Relaxed structures: amorphous In69Mg16W15 oxide

A learned potential made each cell by melting and quenching, and DFT then relaxed it at 0 K.

A cell of the glass, with its volume free (In26Mg6O63W6), relaxed in r2SCAN+rVV10:
101
Lattice="10.884 0 0 0 10.884 0 0 0 10.884" pbc="T T T"
In 9.134 5.694 0.213
In 1.131 7.195 0.344
O 3.668 0.061 0.637
O 7.646 3.948 0.694
W 8.628 2.42 0.784
In 7.395 8.402 0.834
O 10.192 3.913 0.89
In 10.732 10.348 1.014
In 4.082 9.021 1.138
Mg 6.156 5.162 1.348
O 10.091 1.42 1.453
In 3.552 1.958 1.454
O 7.768 6.471 1.718
O 2.32 8.057 1.738
O 10.599 6.45 1.786
O 1.668 2.949 1.959
O 4.913 3.515 1.988
O 8.875 9.445 1.97
O 5.889 8.863 2.121
O 4.878 6.254 2.348
O 7.762 1.767 2.374
O 1.288 10.703 2.452
In 0.377 4.728 2.815
In 9.058 7.309 3.157
In 0.536 1.602 3.308
In 3.84 4.882 3.436
O 4.007 1.378 3.479
In 6.057 2.483 3.473
In 1.557 8.949 3.529
O 3.774 9.259 3.498
In 8.26 10.738 3.528
O 7.305 4.311 3.642
O 10.018 3.284 3.748
In 5.449 7.622 3.777
O 1.949 5.553 3.883
O 6.149 0.298 3.975
O 10.459 8.449 4.115
O 10.099 0.42 4.286
O 9.596 5.655 4.421
O 7.411 7.758 4.441
W 4.397 10.636 4.565
W 8.646 4.134 4.818
O 4.768 3.582 4.918
O 1.415 2.547 5.044
O 2.648 0.138 5.125
O 4.386 6.295 5.158
Mg 3.389 2.184 5.345
O 7.996 2.3 5.283
O 1.802 8.576 5.616
O 5.121 9.197 5.641
O 8.067 10.398 5.69
Mg 9.458 1.004 5.97
In 2.396 6.538 5.96
O 4.728 0.895 6.116
In 10.426 8.209 6.143
O 7.715 4.858 6.303
In 7.244 8.558 6.345
In 5.536 5.018 6.449
In 6.682 1.009 6.47
O 2.047 4.519 6.548
O 10.058 3.618 6.602
O 0.457 6.502 6.714
W 1.134 3.031 6.842
In 1.681 10.369 6.884
O 0.251 1.192 7.059
O 2.702 2.119 7.373
O 8.827 7.684 7.44
O 6.114 3.096 7.49
O 5.99 7.085 7.491
O 10.786 9.579 7.739
O 8.242 1.193 7.875
O 3.238 7.1 7.911
In 4.536 8.78 7.854
O 6.436 9.919 7.896
In 8.156 3.268 8.067
In 10.519 5.337 8.099
O 4.191 4.807 8.194
O 3.125 10.205 8.304
In 4.322 2.762 8.635
Mg 7.531 6.597 8.56
O 0.742 3.564 8.684
In 10.159 0.525 8.848
O 8.603 5.005 8.989
O 5.471 1.093 9.164
Mg 9.77 8.382 9.198
W 3.998 6.204 9.503
W 6.884 10.871 9.511
O 8.656 10.156 9.655
O 10.734 6.434 9.802
Mg 2.741 0.381 9.876
O 9.431 2.355 9.905
O 4.185 7.995 10.048
O 8.228 7.46 10.132
O 0.824 0.759 10.223
O 3.036 2.43 10.28
O 5.539 5.682 10.313
O 2.646 5.689 10.536
O 0.191 8.916 10.575
O 6.108 9.695 10.56
In 0.869 2.849 10.707
O 7.419 1.276 10.806

A cell of the glass, with its volume free (In26Mg6O60W5), relaxed in r2SCAN+rVV10:
97
Lattice="10.8573 0 0 0 10.8573 0 0 0 10.8573" pbc="T T T"
In 3.603 2.865 0.112
O 9.913 7.023 0.23
O 6.126 9.347 0.296
O 7.103 0.83 0.568
O 1.489 2.171 0.831
Mg 2.136 5.593 0.802
O 0.685 9.159 0.895
In 1.611 0.169 0.961
O 3.531 9.678 1.018
W 6.109 5.637 1.052
O 0.272 4.624 1.217
Mg 8.851 0.314 1.334
Mg 9.295 5.382 1.438
In 5.318 0.046 1.599
O 4.652 6.619 1.59
O 4.217 1.708 1.709
O 7.44 6.602 1.722
O 3.001 4.147 1.904
O 8.561 3.446 2.007
In 9.91 8.181 1.961
O 1.747 6.903 2.215
O 10.465 0.574 2.294
O 8.346 9.476 2.298
O 6.096 4.366 2.44
In 1.151 3.234 2.615
In 2.438 8.749 2.627
In 4.426 3.265 3.148
O 9.832 6.365 3.123
O 2.004 10.684 3.113
O 6.467 1.982 3.538
O 5.558 10.113 3.486
W 7.718 3.272 3.621
O 0.207 8.947 3.625
In 1.022 6.29 4.009
In 7.339 9.1 4.045
W 0.053 10.767 3.96
O 5.951 7.311 4.078
O 0.757 1.722 4.278
O 0.964 4.294 4.354
O 9.043 2.57 4.542
O 3.078 7.676 4.487
O 7.428 4.741 4.639
O 4.238 4.999 4.562
O 3.911 1.998 4.654
O 9.226 10.681 4.697
W 4.538 6.695 4.898
In 9.022 6.095 5.017
In 5.343 0.543 5.123
O 8.259 7.881 5.541
Mg 10.769 3.045 5.62
In 2.326 1.258 5.697
O 0.133 7.04 5.722
O 0.936 10.481 5.693
O 6.639 9.808 6.035
O 6.625 1.75 6.276
O 9.829 4.669 6.263
In 8.221 0.441 6.521
O 4.901 7.009 6.681
In 0.02 8.827 6.76
O 3.925 0.464 6.861
O 1.418 2.612 6.988
In 6.87 7.875 7.09
O 9.583 1.946 7.225
O 2.149 5.821 7.233
Mg 0.181 5.808 7.371
In 8.628 3.784 7.665
O 9.507 10.097 7.669
In 2.699 3.937 7.839
O 4.693 3.894 7.837
O 7.471 5.864 7.85
In 5.44 1.933 7.992
In 3.147 7.34 8.113
O 1.722 8.906 8.087
O 10.356 7.401 8.375
O 6.892 0.224 8.688
In 3.104 10.554 8.654
In 10.323 0.769 8.843
O 7.086 3.088 8.788
O 4.391 8.86 8.848
O 10.146 4.678 8.925
Mg 5.998 4.84 8.964
O 7.529 8.372 9.038
In 8.774 6.408 9.446
O 4.134 1.343 9.542
O 1.301 0.247 9.646
O 2.237 4.106 9.895
In 0.661 8.119 9.975
W 7.371 9.938 9.951
O 5.666 6.418 10.142
O 2.512 7.038 10.215
O 9.558 2.016 10.392
In 0.246 3.459 10.374
O 9.084 10.148 10.464
In 7.523 2.833 10.826
O 5.526 3.921 10.845
O 7.865 4.964 10.792
In 4.392 8.03 10.804

A cell of the glass, with its volume free (In26Mg6O63W6), relaxed in r2SCAN+rVV10:
101
Lattice="10.9227 0 0 0 10.9227 0 0 0 10.9227" pbc="T T T"
In 7.591 6.588 0
In 5.103 4.416 0.242
In 7.026 9.725 0.432
O 3.264 0.664 0.619
O 0.695 1.516 0.722
O 2.305 8.964 0.703
O 9.385 5.489 0.862
O 8.096 8.197 1.132
O 3.636 3.355 1.34
O 0.846 4.539 1.29
O 0.369 7.32 1.3
In 7.843 2.163 1.366
O 6.309 5.702 1.384
O 3.634 6.453 1.447
O 5.137 8.978 1.476
In 1.241 10.636 1.642
Mg 9.809 8.484 1.836
In 4.81 0.107 2.055
O 6.933 0.284 2.242
O 10.123 10.294 2.168
W 10.595 5.746 2.252
In 2.803 4.778 2.547
Mg 2.286 7.729 2.476
In 5.479 7.133 2.609
O 9.205 1.961 2.912
O 6.543 3.13 2.979
O 9.545 7.017 3.195
O 1.371 6.167 3.374
O 1.653 9.336 3.436
In 8.678 0.034 3.52
O 1.326 0.881 3.515
O 10.182 4.563 3.647
In 0.076 2.532 3.708
O 6.443 8.449 3.926
O 3.975 0.181 3.954
O 3.888 7.485 3.998
O 1.852 3.609 4.122
O 4.33 4.438 4.192
O 6.556 5.713 4.284
W 6.345 3.865 4.56
In 8.051 7.33 4.7
In 4.786 9.264 4.944
O 8.702 9.354 4.913
W 1.683 10.481 4.912
In 3.393 2.446 4.955
Mg 1.493 5.358 5.201
O 7.906 3.527 5.377
In 4.461 6.133 5.542
O 8.256 0.705 5.56
O 5.39 2.587 5.605
Mg 9.652 4.435 5.577
O 0.202 10.228 5.82
O 10.606 2.673 5.859
O 2.866 9.415 5.85
O 2.193 1.076 5.969
O 8.752 6.049 6.167
O 5.9 10.461 6.319
W 7.622 10.002 6.404
O 0.223 5.334 6.637
O 2.634 6.198 6.601
O 7.393 8.197 6.697
O 4.875 7.793 6.815
O 5.724 5.058 6.853
In 8.862 2.136 6.97
O 2.914 3.433 6.957
O 10.155 7.951 7.33
In 1.173 2.265 7.488
In 2.955 8.116 7.563
In 4.999 3.269 7.729
W 9.877 6.242 7.719
O 9.342 4.205 8.023
In 10.541 9.923 8.023
O 8.333 10.413 7.999
O 7.109 2.414 8.098
In 6.368 6.855 8.064
O 10.416 1.157 8.231
In 2.346 5.081 8.441
O 1.403 9.035 8.423
O 4.821 1.26 8.572
O 8.447 6.582 8.929
O 3.906 9.51 9.111
O 2.256 1.034 9.178
O 1.106 3.573 9.292
O 0.17 6.161 9.261
In 7.869 3.85 9.433
O 2.9 6.909 9.422
O 3.859 3.892 9.508
Mg 6.623 1.23 9.582
O 6.358 5.262 9.588
W 3.821 0.254 9.702
O 6.12 7.971 9.951
In 0.951 8.033 10.219
O 10.472 9.723 10.193
In 10.085 0.918 10.395
Mg 10.648 4.45 10.439
O 5.47 0.103 10.725
O 8.083 0.518 10.695
O 9.299 2.972 10.728
In 4.125 7.949 10.811
In 2.247 2.681 10.86
O 6.484 2.833 10.862

A cell of the glass, with its volume free (In26Mg6O63W6), relaxed in r2SCAN+rVV10:
101
Lattice="10.8514 0 0 0 10.8514 0 0 0 10.8514" pbc="T T T"
W 6.327 5.559 0.053
O 6.467 7.39 0.228
O 1.131 10.327 0.275
O 1.205 7.551 0.39
In 8.245 8.649 0.525
O 4.015 2.117 0.625
Mg 8.925 3.278 0.709
O 3.722 8.103 0.858
O 7.326 2.175 1.054
O 7.671 5.033 1.141
O 6.586 9.801 1.091
In 2.881 3.87 1.173
O 4.741 5.338 1.181
In 10.724 6.226 1.236
In 10.836 0.669 1.654
O 3.423 10.704 1.668
In 2.14 8.943 1.951
O 9.196 10.14 1.955
In 7.402 0.479 2.149
O 1.756 2.001 2.061
O 9.113 7.357 2.095
O 1.347 4.895 2.237
O 9.879 2.488 2.443
W 3.65 1.322 2.713
O 5.435 1.122 3.029
O 3.767 3.276 3.047
O 0.801 7.539 2.991
In 5.21 4.803 3.09
O 6.125 6.929 3.208
O 0.851 10.235 3.202
In 8.157 6.131 3.435
In 10.05 8.885 3.454
In 0.71 3.106 3.609
O 3.505 8.426 3.734
In 8.423 3.006 3.916
O 6.994 4.467 3.903
O 9.775 4.786 3.979
In 1.793 6.124 4.024
O 7.964 0.977 4.137
O 6.106 9.534 4.146
O 2.977 0.824 4.276
O 3.887 5.845 4.337
W 5.158 8.033 4.283
O 8.752 7.669 4.754
In 6.028 0.645 5.048
O 1.549 4.317 5.086
Mg 1.337 10.683 5.214
O 0.188 1.692 5.302
O 10.026 9.717 5.5
O 5.122 2.532 5.646
In 3.747 4.377 5.827
O 0.437 6.722 5.824
Mg 9.183 0.912 5.9
O 8.582 3.173 6.014
O 5.391 7.561 5.985
In 10.173 4.744 6.056
O 2.107 8.731 6.252
W 9.309 8.208 6.496
O 4.749 10.506 6.52
O 7.31 0.841 6.746
O 3.001 6.179 7.025
O 8.978 6.374 7.017
O 2.083 0.421 7.088
In 3.863 1.502 7.055
O 5.504 4.757 7.149
In 6.829 2.997 7.211
W 1.599 7.251 7.235
O 7.891 8.906 7.24
In 0.821 2.082 7.419
O 2.826 3.336 7.375
O 10.643 8.47 7.738
Mg 3.26 9.668 7.708
O 9.879 0.839 7.865
O 10.616 3.892 7.86
In 5.94 6.714 7.859
In 6.303 10.305 7.939
O 5.206 2.191 8.501
O 0.729 6.199 8.568
O 5.499 8.576 8.671
O 2.233 8.321 8.8
In 4.19 4.088 8.885
O 8.13 2.655 8.986
In 9.439 5.753 9.055
O 7.343 5.768 9.216
W 8.867 1.003 9.378
O 4.018 10.576 9.415
O 1.489 2.225 9.469
Mg 0.872 4.108 9.472
O 4.712 6.108 9.48
O 7.07 0.402 9.636
In 0.232 8.856 9.836
O 9.258 10.031 9.914
O 5.849 3.912 10.225
O 2.561 4.744 10.193
In 2.922 6.849 10.276
O 9.567 7.414 10.32
In 2.626 0.836 10.435
Mg 5.949 1.984 10.455
O 9.864 1.636 10.746
O 10.213 4.635 10.735
In 5.088 9.196 10.691

A cell of the glass, with its volume free (In26Mg6O60W5), relaxed in r2SCAN+rVV10:
97
Lattice="10.8292 0 0 0 10.8292 0 0 0 10.8292" pbc="T T T"
O 5.815 8.074 0.042
In 10.115 10.158 0.015
O 3.505 2.356 0.078
In 9.865 5.215 0.18
In 7.743 2.25 0.286
O 6.721 0.251 0.605
O 1.01 4.724 0.69
W 7.219 7.065 0.815
In 4.8 3.871 0.885
O 6.225 5.601 0.882
In 2.952 0.449 1.015
O 9.108 0.683 1.322
O 9.143 3.554 1.297
O 8.086 8.83 1.252
In 1.921 8.077 1.578
O 6.385 2.964 1.745
O 8.94 6.306 1.699
O 0.02 9.144 1.699
O 1.499 1.315 2.283
In 10.406 2.118 2.269
O 4.021 6.813 2.315
W 7.389 10.401 2.257
O 3.432 3.822 2.507
O 5.867 9.549 2.571
O 4.27 0.851 2.736
In 1.721 4.881 2.701
O 2.599 9.656 2.695
O 0.982 6.767 2.77
O 6.774 7.125 2.817
In 9.691 7.943 2.982
Mg 9.19 4.809 3.064
Mg 0.731 10.331 3.238
O 7.382 1.008 3.441
O 0.048 3.803 3.447
In 2.978 2.134 3.63
W 5.206 6.731 3.655
O 8.316 9.415 3.71
In 6.389 2.996 3.783
In 4.29 9.914 3.884
O 10.405 0.899 3.974
O 5.202 5.032 4.151
O 9.699 6.333 4.31
O 8.063 3.995 4.46
O 0.336 8.824 4.472
Mg 0.916 6.863 4.753
O 4.211 7.854 4.779
O 1.999 5.163 4.929
O 4.765 2.51 4.97
In 8.93 1.388 5.207
Mg 0.457 3.764 5.388
O 6.574 7.089 5.383
O 2.093 2.562 5.474
O 5.614 10.109 5.473
In 7.459 9.046 5.705
In 8.305 5.796 5.752
In 3.596 4.146 5.887
O 7.356 1.788 6.443
In 10.544 9.054 6.41
O 8.912 10.417 6.429
In 5.357 1.098 6.492
O 10.34 2.318 6.594
O 10.251 5.026 6.654
O 0.951 7.284 6.674
O 8.91 7.663 6.758
In 5.106 7.596 6.899
In 1.386 1.308 7.047
O 4.72 5.479 6.961
O 3.435 0.505 7.262
O 7.51 4.533 7.434
O 4.749 3.146 7.672
O 0.868 10.201 7.652
Mg 9.327 3.457 7.916
O 6.633 8.782 7.896
W 0.308 6.123 7.956
In 8.13 0.622 8.139
W 5.92 4.536 8.318
O 3.772 8.203 8.282
O 1.892 5.486 8.439
O 6.022 0.765 8.592
O 2.013 2.473 8.608
Mg 8.417 8.017 8.645
O 5.918 6.243 8.906
In 3.976 1.578 9.032
In 2.334 9.526 9.024
O 10.22 4.737 9.092
O 10.511 7.4 9.054
O 8.809 2.144 9.326
O 8.666 9.833 9.414
In 5.963 9.844 9.72
O 6.323 3.575 9.807
In 4.12 6.944 9.935
In 2.071 3.921 9.985
O 3.926 4.923 10.148
O 3.966 10.481 10.145
O 8.207 6.722 10.163
O 2.391 7.88 10.493
O 1.283 10.635 10.514

A cell of the glass, with its volume free (In26Mg6O63W6), relaxed in r2SCAN+rVV10:
101
Lattice="10.9723 0 0 0 10.9723 0 0 0 10.9723" pbc="T T T"
O 7.643 6.561 0.202
O 7.142 9.244 0.157
O 8.487 1.187 0.336
O 4.453 5.216 0.379
In 5.621 6.991 0.359
O 5.902 0.472 0.533
In 3.795 1.24 0.819
In 0.684 2.668 0.824
O 10.719 7.056 0.751
O 2.661 8.95 0.859
In 8.681 7.961 1.248
In 6.893 2.24 1.313
O 10.548 4.446 1.367
O 9.667 9.768 1.356
In 0.613 9.097 1.49
O 2.036 5.631 1.558
O 2.464 2.593 1.986
O 4.965 8.099 2.011
In 3.871 4.221 2.16
W 0.353 5.811 2.236
In 6.064 9.905 2.159
O 10.905 1.548 2.341
O 5.149 2.603 2.345
O 8.248 3.526 2.258
O 6.277 5.737 2.44
O 4.081 10.937 2.455
In 9.293 0.366 2.642
Mg 3.272 9.153 2.738
O 9.276 6.31 2.761
O 7.274 0.76 2.904
W 7.889 5.133 2.889
O 7.586 8.606 2.903
O 0.745 7.509 3.155
O 1.434 10.068 3.153
In 1.647 1.136 3.596
Mg 5.183 6.942 3.662
O 0.594 4.952 3.843
O 3.978 5.248 3.903
In 5.245 1.139 3.961
O 3.574 7.955 4.299
O 5.731 10.05 4.434
In 2.251 6.361 4.532
O 9.731 10.434 4.489
O 7.696 4.894 4.599
O 3.358 1.81 4.686
In 7.785 9.203 4.847
In 0.46 9.137 5.229
O 0.501 1.805 5.279
Mg 0.575 3.74 5.439
O 6.274 7.472 5.388
O 5.99 2.399 5.53
O 2.233 10.108 5.709
In 4.035 3.565 5.811
O 9.39 8.059 5.818
In 4.154 9.222 5.85
O 2.278 4.725 5.938
O 1.086 7.221 6.124
In 9.855 0.802 6.192
O 9.795 4.245 6.199
Mg 2.901 0.78 6.43
In 7.38 3.831 6.375
O 5.436 5.051 6.391
O 7.923 10.45 6.55
In 10.042 6.277 6.711
O 4.648 10.924 6.848
In 6.433 0.909 7.052
O 8.426 2.11 7.128
W 6.004 6.744 7.053
O 7.708 5.721 7.245
O 4.185 7.312 7.18
O 10.738 10.157 7.248
O 3.146 2.408 7.329
In 2.376 6.051 7.583
In 8.95 8.996 7.776
O 0.476 5.191 8.032
O 6.913 8.021 7.99
O 5.967 3.142 8.174
In 9.917 3.405 8.179
O 0.274 1.853 8.332
O 9.572 7.21 8.675
O 2.637 9.955 8.761
O 3.491 4.725 8.868
O 6.623 0.405 9.043
In 2.223 2.766 9.046
O 5.882 5.782 9.108
In 0.477 10.903 9.145
Mg 7.927 6.069 9.27
O 9.121 10.337 9.45
W 5.28 4.027 9.566
O 9.166 4.57 9.635
O 1.956 6.98 9.568
In 10.774 5.899 9.916
O 4.377 8.16 10.047
W 2.652 8.68 9.998
O 4.082 2.704 10.294
O 0.733 9.259 10.327
O 1.216 4.089 10.352
W 7.624 10.839 10.376
O 1.763 1.186 10.574
Mg 2.688 5.391 10.598
O 6.551 3.652 10.77
